Relaxed structures from a DFT study of a vacancy of W in free-standing monolayer WSSe (Janus 2H)

They can include metastable forms and reference structures, such as a clean host or a free molecule. Learned potentials proposed many of the starting structures, and made any amorphous part.

A slab (S36Se36W35, charge +2, net moment 2 μB), relaxed in HSE06:
107
Lattice="19.3317 0 0 -9.6658 16.7417 0 0 0 19" pbc="T T F"
Se 6.432 1.867 7.898
Se 9.666 1.87 7.878
Se 12.9 1.867 7.898
Se 4.833 4.636 7.898
Se 14.499 4.636 7.898
Se -1.61 4.664 7.887
Se 1.61 4.665 7.887
Se 8.055 4.65 7.886
Se 11.277 4.65 7.886
Se -3.23 7.438 7.871
Se 0 7.446 7.866
Se 3.23 7.438 7.871
Se 6.452 7.436 7.878
Se 9.666 7.44 7.886
Se 12.879 7.436 7.878
Se -4.838 10.225 7.87
Se -1.613 10.23 7.853
Se 1.613 10.23 7.853
Se 4.839 10.225 7.871
Se 8.067 10.238 7.898
Se 11.265 10.238 7.897
Se -6.431 13.014 7.885
Se -3.217 13.018 7.865
Se 0 13.023 7.853
Se 3.217 13.018 7.865
Se 6.431 13.014 7.886
Se -4.821 15.804 7.886
Se -1.608 15.819 7.87
Se 1.609 15.819 7.87
Se 4.821 15.804 7.886
Se 3.186 1.84 7.975
Se 16.146 1.84 7.975
Se 0 1.855 8.006
Se 9.666 13.063 7.974
Se -8.056 15.813 8.003
Se 8.056 15.813 8.003
W 0 11.161 9.548
W 6.458 0.002 9.583
W 9.666 0.005 9.568
W 12.874 0.002 9.583
W 4.831 2.789 9.614
W 8.057 2.789 9.583
W 11.275 2.789 9.583
W 14.501 2.789 9.614
W 0 5.603 9.581
W 3.23 5.591 9.584
W 6.444 5.582 9.583
W 9.666 5.58 9.581
W 12.888 5.582 9.583
W 16.101 5.591 9.584
W -1.614 8.38 9.558
W 1.614 8.38 9.558
W 4.838 8.368 9.568
W 8.054 8.37 9.583
W 11.278 8.37 9.582
W 14.494 8.368 9.568
W 6.439 11.148 9.583
W 12.893 11.148 9.583
W -3.215 11.154 9.557
W 3.216 11.154 9.558
W 9.666 11.163 9.613
W -4.814 13.94 9.579
W -1.602 13.949 9.557
W 1.602 13.949 9.557
W 4.814 13.94 9.579
W -1.596 2.883 9.656
W 1.596 2.883 9.656
W -7.967 13.917 9.654
W 7.967 13.917 9.654
W -6.37 16.683 9.655
W 6.37 16.683 9.655
S 0 1.917 11.087
S 3.206 1.851 11.147
S 6.459 1.859 11.123
S 9.666 1.857 11.107
S 12.873 1.859 11.123
S 16.126 1.851 11.147
S -1.617 4.737 11.145
S 1.617 4.736 11.145
S 4.84 4.664 11.123
S 8.058 4.652 11.109
S 11.274 4.652 11.109
S 14.492 4.664 11.123
S 6.442 7.442 11.107
S 9.666 7.438 11.109
S 12.89 7.442 11.107
S -3.223 7.461 11.097
S 0 7.473 11.093
S 3.223 7.461 11.097
S -4.816 10.221 11.097
S -1.604 10.235 11.084
S 1.604 10.235 11.084
S 4.816 10.221 11.097
S 8.047 10.219 11.123
S 11.285 10.219 11.122
S -6.372 12.973 11.143
S -3.195 13.006 11.092
S 0 13.014 11.083
S 3.194 13.006 11.092
S 6.373 12.973 11.143
S 9.666 13.04 11.146
S -8.007 15.784 11.085
S -4.755 15.773 11.143
S -1.593 15.802 11.097
S 1.594 15.802 11.097
S 4.755 15.773 11.143
S 8.007 15.784 11.085

A slab (S36Se36W35, charge +1, net moment 1 μB), relaxed in HSE06:
107
Lattice="19.3317 0 0 -9.6658 16.7417 0 0 0 19" pbc="T T F"
Se 6.427 1.856 7.85
Se 9.657 1.867 7.824
Se 12.885 1.866 7.828
Se 1.609 4.643 7.809
Se 4.832 4.625 7.831
Se 8.052 4.649 7.827
Se 14.488 4.646 7.821
Se -1.622 4.674 7.798
Se 11.269 4.655 7.823
Se -3.234 7.445 7.801
Se 0 7.446 7.789
Se 3.231 7.436 7.797
Se 6.455 7.44 7.817
Se 12.874 7.447 7.821
Se 9.665 7.45 7.83
Se -4.839 10.233 7.822
Se -1.614 10.233 7.795
Se 1.614 10.232 7.788
Se 4.844 10.232 7.807
Se 8.078 10.257 7.847
Se -3.22 13.021 7.826
Se -0.001 13.024 7.8
Se 3.219 13.02 7.803
Se 6.451 13.035 7.84
Se -1.61 15.815 7.825
Se 1.601 15.818 7.812
Se 4.802 15.805 7.821
Se 3.184 1.808 7.922
Se 16.118 1.846 7.865
Se -0.027 1.871 7.87
Se 11.264 10.258 7.857
Se -6.439 13.03 7.885
Se -4.818 15.799 7.875
Se 8.043 15.841 7.917
Se 9.685 13.104 7.966
Se -8.066 15.831 8.008
W 9.667 0.003 9.516
W 12.867 0.003 9.518
W 8.052 2.792 9.528
W 11.271 2.794 9.519
W 14.495 2.793 9.529
W -1.604 2.859 9.537
W -0.003 5.596 9.493
W 3.226 5.586 9.505
W 6.439 5.581 9.518
W 9.662 5.585 9.52
W 12.883 5.585 9.515
W 16.099 5.592 9.503
W -1.61 8.373 9.488
W 1.613 8.373 9.484
W 4.833 8.369 9.499
W 8.053 8.378 9.524
W 11.275 8.377 9.529
W 14.498 8.367 9.509
W -6.428 11.141 9.545
W -3.208 11.151 9.509
W 0.004 11.157 9.488
W 3.217 11.155 9.493
W 6.437 11.154 9.523
W -1.596 13.944 9.512
W 1.606 13.948 9.499
W 4.809 13.943 9.517
W -3.195 16.74 9.545
W 1.579 2.847 9.577
W 4.823 2.786 9.556
W 9.666 11.178 9.577
W -4.794 13.931 9.558
W 7.975 13.96 9.623
W -6.388 16.671 9.635
W 6.382 16.697 9.557
W -7.958 13.95 9.675
S -0.006 1.857 10.965
S 9.666 1.862 11.048
S 16.125 1.856 11.047
S -1.614 4.707 11.044
S 1.606 4.716 11.05
S 8.052 4.657 11.048
S 11.273 4.656 11.044
S 14.495 4.661 11.044
S -3.216 7.449 11.027
S 6.435 7.444 11.04
S 9.661 7.441 11.05
S 12.891 7.44 11.044
S 0.002 7.457 11.015
S 3.218 7.451 11.022
S -4.803 10.207 11.048
S -1.594 10.221 11.023
S 1.609 10.225 11.016
S 4.814 10.22 11.031
S 0.011 13.006 11.028
S 3.198 13.004 11.031
S 1.6 15.802 11.039
S 7.997 15.794 11.046
S 3.195 1.854 11.093
S 6.453 1.867 11.07
S 12.877 1.865 11.05
S 4.828 4.667 11.054
S 8.038 10.224 11.068
S 11.284 10.219 11.077
S -6.349 12.949 11.116
S -3.174 12.992 11.057
S 6.367 12.981 11.078
S 9.659 13.048 11.125
S -4.736 15.776 11.109
S -1.58 15.799 11.052
S 4.77 15.788 11.065
S -7.877 15.708 11.212

A slab (S36Se36W35, charge +1, net moment 1 μB), relaxed in HSE06:
107
Lattice="19.3317 0 0 -9.6658 16.7417 0 0 0 19" pbc="T T F"
Se 9.661 1.869 7.826
Se 12.907 1.871 7.841
Se 8.047 4.645 7.838
Se 11.278 4.649 7.837
Se -3.227 7.441 7.832
Se -0.001 7.444 7.83
Se 3.224 7.436 7.827
Se 6.446 7.426 7.829
Se 9.666 7.432 7.834
Se 12.884 7.431 7.834
Se -4.834 10.22 7.822
Se -1.612 10.229 7.808
Se 1.612 10.229 7.804
Se 4.836 10.22 7.811
Se 8.065 10.225 7.833
Se 11.273 10.226 7.841
Se -6.421 12.995 7.834
Se -3.218 13.018 7.813
Se 0 13.023 7.799
Se 3.219 13.019 7.8
Se 6.433 13.003 7.811
Se -1.615 15.819 7.815
Se 1.611 15.821 7.808
Se 4.837 15.812 7.819
Se 6.411 1.865 7.852
Se 16.167 1.854 7.925
Se 4.817 4.625 7.861
Se 14.507 4.639 7.856
Se -1.611 4.672 7.875
Se 1.601 4.651 7.883
Se 9.675 13.037 7.878
Se -8.076 15.782 7.927
Se -4.847 15.808 7.85
Se 8.06 15.791 7.888
Se -0.015 1.841 8.001
Se 3.142 1.83 7.968
W 9.667 0.001 9.509
W 12.881 0.001 9.516
W 8.049 2.784 9.531
W 11.277 2.786 9.527
W -3.234 5.604 9.549
W 3.23 5.602 9.548
W 6.438 5.575 9.536
W 9.663 5.574 9.529
W 12.887 5.577 9.536
W -1.612 8.386 9.518
W 1.613 8.387 9.515
W 4.836 8.371 9.517
W 8.052 8.364 9.526
W 11.276 8.364 9.531
W 14.496 8.37 9.525
W 6.44 11.147 9.515
W 12.897 11.14 9.531
W -3.215 11.157 9.509
W 0.003 11.166 9.497
W 3.22 11.16 9.498
W 9.666 11.157 9.542
W -4.812 13.933 9.528
W -1.602 13.949 9.503
W 4.822 13.942 9.505
W 1.608 13.952 9.495
W -3.211 16.739 9.53
W 4.817 2.78 9.58
W 14.506 2.785 9.563
W -1.58 2.875 9.634
W -0.003 5.623 9.559
W -7.983 13.922 9.568
W 7.994 13.923 9.552
W -6.411 16.665 9.633
W 6.407 16.688 9.582
W 1.563 2.872 9.67
S 9.665 1.851 11.049
S -4.816 10.224 11.049
S -1.602 10.246 11.037
S 1.611 10.248 11.032
S 4.823 10.23 11.037
S -3.193 13.008 11.042
S 0.007 13.021 11.027
S 3.207 13.014 11.027
S -1.592 15.801 11.04
S 1.604 15.803 11.033
S 8.067 15.811 10.968
S 3.2 1.842 11.127
S 6.455 1.849 11.074
S 12.876 1.849 11.063
S 16.128 1.843 11.097
S 8.054 4.645 11.058
S 11.271 4.644 11.057
S 4.836 4.66 11.081
S 14.49 4.656 11.077
S -1.628 4.75 11.11
S 1.623 4.763 11.115
S 6.441 7.441 11.053
S 9.662 7.434 11.055
S 12.886 7.439 11.058
S -3.225 7.471 11.059
S 0.001 7.493 11.061
S 3.226 7.474 11.054
S 8.047 10.221 11.056
S 11.278 10.219 11.063
S -6.389 12.977 11.076
S 6.397 12.99 11.056
S 9.665 13.037 11.061
S -7.99 15.764 11.071
S -4.756 15.766 11.087
S 4.78 15.776 11.062
S -0.003 2.056 11.201

A slab (S36Se36W35, charge +2, net moment 2 μB), relaxed in rev-vdW-DF2:
107
Lattice="19.4273 0 0 -9.7137 16.8245 0 0 0 19" pbc="T T F"
Se -3.244 7.474 7.847
Se 0 7.478 7.842
Se 3.243 7.474 7.847
Se -4.863 10.278 7.847
Se -1.621 10.28 7.832
Se 1.621 10.28 7.831
Se 4.862 10.277 7.846
Se -3.237 13.085 7.842
Se -0.001 13.088 7.831
Se 3.236 13.085 7.84
Se -1.62 15.897 7.848
Se 1.618 15.897 7.846
Se 3.207 1.851 7.944
Se 6.464 1.875 7.875
Se 9.713 1.878 7.854
Se 12.962 1.876 7.873
Se 16.219 1.853 7.94
Se -1.618 4.678 7.868
Se 1.618 4.677 7.869
Se 4.856 4.66 7.874
Se 8.094 4.673 7.861
Se 11.332 4.673 7.86
Se 14.57 4.661 7.873
Se 6.483 7.472 7.854
Se 9.713 7.477 7.86
Se 12.944 7.473 7.853
Se 8.105 10.287 7.873
Se 11.322 10.288 7.873
Se -6.471 13.084 7.869
Se 6.471 13.083 7.866
Se 9.715 13.12 7.941
Se -4.854 15.887 7.87
Se 4.852 15.887 7.866
Se 0 1.85 7.977
Se -8.114 15.9 7.98
Se 8.109 15.899 7.972
W 0 11.216 9.547
W 6.49 0.004 9.583
W 9.713 0.004 9.565
W 12.937 0.004 9.58
W 4.852 2.802 9.611
W 8.096 2.804 9.58
W 11.33 2.804 9.579
W 14.574 2.802 9.608
W 0 5.627 9.577
W 3.249 5.618 9.582
W 6.477 5.61 9.58
W 9.713 5.608 9.577
W 12.95 5.61 9.579
W 16.177 5.618 9.581
W -1.62 8.418 9.556
W 1.62 8.418 9.557
W 4.86 8.41 9.565
W 8.093 8.41 9.579
W 11.333 8.41 9.579
W 14.566 8.41 9.565
W -3.233 11.212 9.557
W 3.233 11.212 9.556
W 6.472 11.201 9.58
W 9.713 11.22 9.609
W 12.954 11.201 9.582
W -4.841 14.011 9.578
W -1.613 14.018 9.557
W 1.613 14.018 9.556
W 4.841 14.011 9.574
W 6.425 16.783 9.649
W -1.609 2.869 9.652
W 1.608 2.869 9.654
W -8.033 13.997 9.654
W 8.033 13.997 9.65
W -6.426 16.782 9.655
S -0.001 1.909 11.102
S 6.492 1.869 11.136
S 9.713 1.867 11.12
S 12.935 1.869 11.134
S -1.627 4.747 11.149
S 1.625 4.747 11.15
S 4.864 4.688 11.136
S 8.097 4.675 11.122
S 11.329 4.675 11.121
S 14.562 4.687 11.134
S -3.238 7.496 11.111
S 0 7.504 11.108
S 3.238 7.496 11.111
S 6.473 7.479 11.119
S 9.713 7.474 11.121
S 12.953 7.478 11.119
S -4.841 10.272 11.111
S -1.613 10.285 11.097
S 1.614 10.285 11.097
S 4.841 10.273 11.11
S 8.086 10.268 11.134
S 11.34 10.267 11.135
S 6.415 13.043 11.147
S -3.214 13.072 11.108
S 0 13.079 11.097
S 3.215 13.073 11.106
S -8.059 15.867 11.106
S -1.603 15.88 11.112
S 1.604 15.88 11.11
S 4.791 15.859 11.147
S 8.061 15.869 11.098
S 3.229 1.865 11.169
S 16.196 1.864 11.165
S -6.415 13.042 11.15
S 9.712 13.094 11.166
S -4.79 15.858 11.151

A slab (S36Se36W35, charge +1, net moment 1 μB), relaxed in rev-vdW-DF2:
107
Lattice="19.4273 0 0 -9.7137 16.8245 0 0 0 19" pbc="T T F"
Se 9.714 1.875 7.836
Se 8.092 4.669 7.844
Se 11.337 4.669 7.843
Se -3.242 7.481 7.832
Se 0 7.484 7.83
Se 3.243 7.481 7.832
Se 6.481 7.469 7.84
Se 9.714 7.471 7.844
Se 12.948 7.469 7.839
Se -4.863 10.279 7.831
Se -1.623 10.286 7.818
Se 1.62 10.285 7.818
Se 4.861 10.277 7.83
Se -3.243 13.089 7.825
Se -0.002 13.091 7.816
Se 3.24 13.087 7.823
Se -1.625 15.897 7.828
Se 1.622 15.896 7.826
Se 16.246 1.848 7.928
Se 0.006 1.878 7.937
Se 3.185 1.853 7.933
Se 6.455 1.873 7.856
Se 12.974 1.871 7.852
Se -1.618 4.686 7.872
Se 1.622 4.686 7.873
Se 4.85 4.659 7.858
Se 14.581 4.658 7.856
Se 8.103 10.279 7.856
Se 11.324 10.28 7.856
Se -6.48 13.081 7.855
Se 6.474 13.073 7.853
Se 9.712 13.101 7.909
Se -4.879 15.892 7.859
Se 4.875 15.888 7.857
Se 8.143 15.876 7.945
Se -8.161 15.899 7.966
W 9.713 0 9.544
W -1.62 8.426 9.543
W 1.619 8.426 9.543
W -3.237 11.217 9.54
W -0.001 11.222 9.532
W 3.234 11.216 9.54
W -1.618 14.021 9.538
W 1.615 14.02 9.537
W 6.482 0.001 9.56
W 12.944 0 9.557
W 4.845 2.799 9.593
W 8.093 2.8 9.559
W 11.337 2.799 9.558
W 14.586 2.795 9.588
W -1.576 2.858 9.643
W -3.249 5.631 9.566
W 0.001 5.646 9.571
W 3.252 5.634 9.568
W 6.475 5.604 9.562
W 9.715 5.601 9.558
W 12.955 5.603 9.561
W 4.859 8.413 9.551
W 8.095 8.403 9.562
W 11.334 8.404 9.562
W 14.568 8.413 9.55
W 6.47 11.195 9.564
W 9.713 11.21 9.589
W 12.955 11.199 9.564
W -8.053 13.998 9.627
W -4.847 14.01 9.559
W 4.844 14.007 9.557
W 8.046 13.994 9.624
W -6.467 16.782 9.639
W 6.47 16.775 9.633
W 1.584 2.865 9.652
S 6.486 1.864 11.114
S 9.716 1.863 11.095
S 12.946 1.863 11.11
S 16.212 1.861 11.143
S 4.861 4.683 11.117
S 8.098 4.668 11.101
S 11.333 4.667 11.1
S 14.569 4.678 11.114
S -1.63 4.755 11.129
S 1.634 4.763 11.133
S -3.238 7.504 11.097
S 0 7.518 11.098
S 3.238 7.506 11.098
S 6.473 7.474 11.101
S 9.715 7.466 11.103
S 12.956 7.472 11.1
S -4.843 10.275 11.095
S -1.615 10.294 11.082
S 1.613 10.293 11.082
S 4.841 10.274 11.095
S 8.086 10.262 11.115
S 11.341 10.262 11.115
S -6.427 13.045 11.125
S 6.423 13.041 11.124
S -3.22 13.078 11.09
S -0.001 13.086 11.078
S 3.217 13.077 11.089
S 9.712 13.079 11.141
S 8.069 15.848 11.106
S -8.075 15.855 11.108
S -4.809 15.862 11.123
S -1.608 15.882 11.09
S 1.608 15.882 11.088
S 4.808 15.861 11.117
S 3.222 1.866 11.151
S 0.008 2.01 11.184

A slab (S36Se36W35), relaxed in rev-vdW-DF2:
107
Lattice="19.4273 0 0 -9.7137 16.8245 0 0 0 19" pbc="T T F"
Se -8.008 15.84 7.737
Se 6.467 1.876 7.837
Se 9.725 1.876 7.844
Se 8.096 4.674 7.842
Se -3.236 7.463 7.844
Se 0 7.466 7.845
Se 3.239 7.476 7.839
Se 6.479 7.475 7.841
Se 9.714 7.475 7.843
Se 12.951 7.464 7.844
Se -4.852 10.267 7.817
Se -1.613 10.273 7.819
Se 1.624 10.279 7.827
Se 4.86 10.282 7.839
Se 11.322 10.285 7.837
Se -6.464 13.062 7.813
Se -3.224 13.078 7.801
Se 0.011 13.085 7.819
Se 3.248 13.092 7.845
Se -4.83 15.891 7.813
Se -1.604 15.893 7.817
Se 1.633 15.895 7.843
Se 3.19 1.87 7.882
Se 12.986 1.872 7.887
Se -1.614 4.638 7.917
Se 14.586 4.643 7.888
Se 1.609 4.671 7.888
Se 4.848 4.668 7.852
Se 11.342 4.668 7.856
Se 8.095 10.292 7.852
Se 6.473 13.095 7.887
Se 9.69 13.126 7.882
Se 4.892 15.904 7.916
Se 16.257 1.831 8.013
Se 0.003 1.763 8.055
Se 8.194 15.94 8.055
W 6.497 -0.001 9.537
W -4.855 8.414 9.55
W -6.464 11.198 9.536
W -3.232 11.215 9.528
W 0 11.216 9.536
W -8.052 14.041 9.54
W -4.836 14.008 9.514
W -1.615 14.016 9.528
W -6.474 16.776 9.538
W -0.001 16.822 9.549
W 12.93 -0.002 9.589
W 1.59 2.835 9.644
W 4.847 2.795 9.566
W 8.093 2.802 9.554
W 11.334 2.802 9.575
W 14.579 2.799 9.64
W -3.247 5.628 9.59
W 0.001 5.636 9.596
W 3.248 5.624 9.571
W 6.475 5.606 9.558
W 9.714 5.607 9.56
W 12.954 5.607 9.575
W -1.618 8.42 9.551
W 1.619 8.419 9.551
W 4.857 8.412 9.555
W 8.096 8.413 9.559
W 11.333 8.414 9.554
W 3.232 11.213 9.551
W 6.467 11.2 9.571
W 9.717 11.228 9.567
W 1.613 14.016 9.551
W 4.834 14.006 9.595
W 8.055 14.029 9.643
W -1.578 2.853 9.738
W 6.456 16.765 9.739
S -8.132 15.91 10.967
S 3.228 1.833 11.104
S 6.478 1.859 11.094
S 9.703 1.863 11.099
S 12.927 1.865 11.142
S 1.639 4.735 11.14
S 4.863 4.669 11.106
S 8.094 4.67 11.098
S 11.326 4.677 11.111
S 14.562 4.697 11.143
S -3.241 7.512 11.107
S 0.002 7.517 11.11
S 3.241 7.496 11.101
S 6.477 7.476 11.098
S 9.716 7.479 11.098
S 12.951 7.489 11.1
S -4.844 10.286 11.081
S -1.62 10.294 11.081
S 1.611 10.287 11.089
S 4.842 10.27 11.101
S 8.102 10.278 11.107
S 11.343 10.284 11.094
S 6.433 13.039 11.14
S -6.444 13.072 11.062
S -3.23 13.081 11.069
S -0.011 13.08 11.081
S 3.205 13.065 11.11
S 9.739 13.111 11.105
S -4.83 15.869 11.062
S -1.617 15.877 11.081
S 1.588 15.875 11.106
S 16.186 1.872 11.224
S -1.631 4.779 11.171
S 4.76 15.847 11.169
S -0.006 2.033 11.263
S 7.951 15.814 11.262

A slab (S36Se36W35, charge -1, net moment 1 μB), relaxed in rev-vdW-DF2:
107
Lattice="19.4273 0 0 -9.7137 16.8245 0 0 0 19" pbc="T T F"
Se -0.001 2.006 7.748
Se 9.714 1.871 7.844
Se -1.633 4.705 7.821
Se 1.631 4.708 7.818
Se 4.853 4.656 7.844
Se 8.094 4.671 7.847
Se 11.333 4.671 7.847
Se 14.573 4.656 7.846
Se -3.249 7.492 7.822
Se 0 7.501 7.807
Se 3.249 7.493 7.822
Se 6.485 7.48 7.848
Se 12.942 7.479 7.848
Se -4.869 10.291 7.843
Se -1.624 10.293 7.821
Se 1.625 10.294 7.822
Se 4.87 10.293 7.845
Se -3.249 13.089 7.845
Se 0.001 13.091 7.827
Se 3.252 13.091 7.848
Se -1.62 15.889 7.839
Se 1.623 15.89 7.84
Se 3.196 1.822 7.897
Se 16.227 1.823 7.9
Se 6.46 1.862 7.854
Se 12.966 1.862 7.856
Se 9.713 7.484 7.858
Se 8.109 10.302 7.885
Se 11.317 10.302 7.884
Se -6.507 13.108 7.913
Se 6.509 13.111 7.917
Se -4.863 15.88 7.882
Se 4.87 15.883 7.889
Se 9.712 13.138 7.98
Se -8.184 15.945 8.045
Se 8.203 15.957 8.066
W 1.575 2.858 9.55
W -3.247 5.634 9.544
W 0 5.645 9.521
W 3.246 5.634 9.543
W -1.619 8.424 9.531
W 1.619 8.424 9.531
W 0 11.218 9.537
W 4.841 2.793 9.571
W 8.089 2.8 9.56
W 11.336 2.801 9.561
W 14.583 2.794 9.575
W -1.583 2.855 9.553
W 6.471 5.604 9.557
W 9.713 5.605 9.563
W 12.955 5.604 9.558
W -4.854 8.416 9.552
W 4.854 8.416 9.552
W 8.093 8.41 9.576
W 11.333 8.41 9.576
W -6.462 11.2 9.588
W -3.232 11.213 9.551
W 3.232 11.214 9.553
W 6.463 11.2 9.59
W 9.713 11.217 9.63
W -4.831 14.008 9.593
W -1.613 14.015 9.55
W 1.614 14.015 9.552
W 4.833 14.009 9.598
W -6.466 16.75 9.647
W -3.218 16.82 9.57
W 0 16.82 9.554
W 3.219 16.821 9.573
W -8.066 14.015 9.711
W 8.066 14.02 9.716
W 6.469 16.757 9.658
S 0 1.892 10.998
S 3.185 1.872 11.099
S 6.472 1.87 11.108
S 9.713 1.866 11.097
S 12.952 1.871 11.11
S 16.237 1.877 11.108
S -1.616 4.727 11.074
S 1.616 4.727 11.073
S 4.846 4.675 11.096
S 8.09 4.67 11.099
S 11.335 4.671 11.1
S 14.579 4.677 11.098
S -3.23 7.494 11.086
S 0 7.499 11.074
S 3.229 7.493 11.086
S 6.465 7.47 11.101
S 9.713 7.467 11.111
S 12.962 7.471 11.101
S -4.831 10.267 11.108
S -1.609 10.28 11.083
S 1.609 10.28 11.083
S 4.832 10.266 11.109
S 8.079 10.261 11.139
S 11.349 10.261 11.138
S -3.205 13.067 11.109
S 0 13.076 11.09
S 3.205 13.067 11.112
S -4.786 15.867 11.144
S -1.601 15.879 11.1
S 1.601 15.88 11.101
S 4.786 15.869 11.149
S -6.407 13.033 11.16
S 6.408 13.033 11.165
S 9.715 13.065 11.217
S -7.967 15.815 11.237
S 7.963 15.815 11.252

A slab (S36Se36W35, charge -2, net moment 2 μB), relaxed in rev-vdW-DF2:
107
Lattice="19.4273 0 0 -9.7137 16.8245 0 0 0 19" pbc="T T F"
Se -1.618 10.281 7.843
Se 1.618 10.282 7.843
Se 0 13.085 7.843
Se 3.193 1.844 7.935
Se 16.237 1.842 7.94
Se 0.002 1.877 7.946
Se 6.459 1.87 7.88
Se 9.714 1.874 7.869
Se 12.97 1.869 7.881
Se -1.619 4.678 7.884
Se 1.619 4.679 7.883
Se 4.849 4.659 7.88
Se 8.092 4.672 7.874
Se 11.336 4.672 7.874
Se 14.579 4.657 7.881
Se -3.24 7.479 7.854
Se 0 7.481 7.852
Se 3.24 7.479 7.854
Se 6.48 7.476 7.868
Se 9.714 7.481 7.873
Se 12.948 7.475 7.868
Se -4.856 10.278 7.854
Se 4.856 10.279 7.854
Se 8.104 10.297 7.88
Se 11.323 10.297 7.879
Se -6.469 13.082 7.88
Se -3.234 13.084 7.851
Se 3.234 13.084 7.852
Se 6.469 13.083 7.883
Se 9.713 13.142 7.937
Se -8.08 15.885 7.935
Se -4.849 15.887 7.881
Se -1.616 15.891 7.854
Se 1.616 15.891 7.855
Se 4.851 15.886 7.884
Se 8.09 15.888 7.952
W 4.847 2.798 9.606
W 8.092 2.801 9.586
W 11.336 2.801 9.586
W 14.581 2.798 9.609
W -1.583 2.857 9.645
W 1.586 2.857 9.642
W -3.244 5.634 9.586
W 0 5.643 9.586
W 3.244 5.635 9.586
W 6.472 5.608 9.585
W 9.714 5.608 9.585
W 12.956 5.608 9.586
W -4.851 8.415 9.573
W -1.618 8.423 9.565
W 1.618 8.423 9.565
W 4.851 8.415 9.573
W 8.093 8.417 9.585
W 11.334 8.417 9.585
W -6.456 11.198 9.584
W -3.227 11.212 9.564
W 0 11.216 9.558
W 3.227 11.211 9.565
W 6.455 11.198 9.585
W 9.714 11.23 9.606
W -8.029 14.025 9.639
W -4.826 14.003 9.584
W -1.61 14.014 9.565
W 1.609 14.013 9.565
W 4.826 14.002 9.586
W 8.028 14.023 9.643
W -6.445 16.769 9.638
W -3.212 16.816 9.585
W 0 16.818 9.574
W 3.212 16.816 9.587
W 6.444 16.766 9.645
S 3.215 1.855 11.145
S 6.48 1.863 11.131
S 9.714 1.863 11.12
S 12.947 1.863 11.133
S 16.214 1.855 11.148
S -1.627 4.748 11.144
S 1.627 4.747 11.143
S 4.853 4.681 11.131
S 8.094 4.673 11.124
S 11.334 4.673 11.124
S 14.575 4.681 11.132
S -3.234 7.501 11.118
S 0 7.511 11.117
S 3.234 7.501 11.118
S 6.47 7.481 11.12
S 9.714 7.479 11.124
S 12.957 7.482 11.12
S -4.835 10.274 11.118
S -1.611 10.286 11.106
S 1.611 10.286 11.107
S 4.834 10.273 11.118
S 8.087 10.282 11.131
S 11.341 10.283 11.131
S -6.416 13.043 11.141
S 6.414 13.04 11.144
S -3.209 13.069 11.116
S -0.001 13.076 11.107
S 3.208 13.068 11.118
S 9.715 13.116 11.144
S -8.003 15.838 11.145
S -4.79 15.86 11.142
S -1.601 15.875 11.118
S 1.6 15.874 11.119
S 4.786 15.858 11.145
S 0.001 1.982 11.156
S 7.996 15.833 11.157
